Computed properties of Ag2HgO4 (I41/a)

The starting structure is a guess, made by putting other elements into a structure that a learned potential had relaxed, and scaling its cell.

r2SCAN: meta-GGA DFT (VASP), gave the structure
HSE06: hybrid DFT (VASP), at the r2SCAN geometry
PBEsol: plane-wave DFT (VASP), relaxed for itself
MACE-MPA-0: machine-learned potential, relaxed for itself

Computing times, on virtual CPUs of a shared Intel Xeon server
Method | k-points | One run
r2SCAN (VASP) | 6×6×6 | not given
r2SCAN (GPAW) | 6×6×6 | 30 min on 8 CPUs
PBEsol (VASP) | 6×6×6 | not given
mBJ (VASP) | 6×6×6 | not given
TASK (GPAW) | 6×6×6 | 21 min on 8 CPUs
HSE12 (VASP) | 3×3×3 | not given
HSE06 (VASP) | 3×3×3 | not given
MACE-MPA-0 | n/a | under 1 s on 1 CPU
One run is the wall time to compute the 14-atom cell from scratch, at fixed geometry with those k-points, plus any analysis of its bands, orbitals and charges, which differs between methods. Semilocal runs correct the energies, forces and stresses of HSE12 (VASP) and HSE06 (VASP) for a coarse k-mesh, and a single run's time leaves them out.

Spin-orbit coupling is left out of the properties listed below, though the crystal holds Hg. The HSE06 k-mesh is coarse, which can put its gap about 0.05 eV off.

Band gap (eV): r2SCAN gives 0.89, HSE06 gives 1.87, PBEsol gives 0.71
Formation energy (eV/atom): r2SCAN gives −0.203, PBEsol gives −0.195, MACE-MPA-0 gives −0.191
Volume per atom (Å³): r2SCAN gives 12.88, PBEsol gives 12.69, MACE-MPA-0 gives 13.59
Bulk modulus (GPa): MACE-MPA-0 gives 80
Harmonic-mean electron mass (m_e): r2SCAN gives 2.181, PBEsol gives 2.434

In r2SCAN the gap is nearly direct; the conduction edge is mainly O p and Ag d.

At 0 K, MACE-MPA-0 finds no imaginary vibration at the zone centre.

The crystal is tetragonal, I41/a (No. 88, origin choice 1), with a = 5.967 Å, c = 10.130 Å. Its sites are O 16f (0.293, 0.349, 0.2007); Ag 8c (0, 1/4, 0.1250); Hg 4b (0, 0, 1/2). Ag has 4 O at 2.00 Å; Hg has 8 O at 2.47 to 2.54 Å.